Relaxed crystal structures

Ca3Mn2Ir2O12 (P1), relaxed in r2SCAN:
{"group": "P1", "cell": {"a": 5.254, "b": 5.356, "c": 7.512, "alpha": 90.2, "beta": 90.02, "gamma": 90.68}, "sites": [["Ca", "1a", 0, 0, 0], ["Ca", "1a", 0.0179, 0.9035, 0.4985], ["Ca", "1a", 0.495, 0.4011, 0.4998], ["Mn", "1a", 0.0059, 0.452, 0.2408], ["Mn", "1a", 0.5114, 0.9449, 0.7557], ["Ir", "1a", 0.0075, 0.4522, 0.7569], ["Ir", "1a", 0.5105, 0.9456, 0.2412], ["O", "1a", 0.0997, 0.438, 1.0028], ["O", "1a", 0.2152, 0.1542, 0.7102], ["O", "1a", 0.2112, 0.1572, 0.2879], ["O", "1a", 0.2994, 0.6669, 0.6967], ["O", "1a", 0.2962, 0.6591, 0.3008], ["O", "1a", 0.4263, 0.9162, -0.0049], ["O", "1a", 0.5879, 0.9744, 0.5], ["O", "1a", 0.7172, 0.2462, 0.2029], ["O", "1a", 0.7138, 0.2401, 0.796], ["O", "1a", 0.8203, 0.752, 0.2164], ["O", "1a", 0.8146, 0.7605, 0.7813], ["O", "1a", 0.9247, 0.462, 0.4977]]}

SrCaMnO4 (I4mm), relaxed in r2SCAN:
{"group": "I4mm", "cell": {"a": 3.733, "c": 12.174}, "sites": [["Sr", "2a", 0, 0, 0], ["Ca", "2a", 0, 0, 0.289], ["Mn", "2a", 0, 0, 0.6481], ["O", "2a", 0, 0, 0.4857], ["O", "2a", 0, 0, 0.8035], ["O", "4b", 0, 0.5, 0.1509]]}

ZnMnO3 (R3c), relaxed in r2SCAN:
{"group": "R3c", "cell": {"a": 4.998, "c": 13.067}, "sites": [["Zn", "6a", 0, 0, 0.29], ["Mn", "6a", 0, 0, 0.0105], ["O", "18b", 0.052, 0.3431, 0.0843]]}
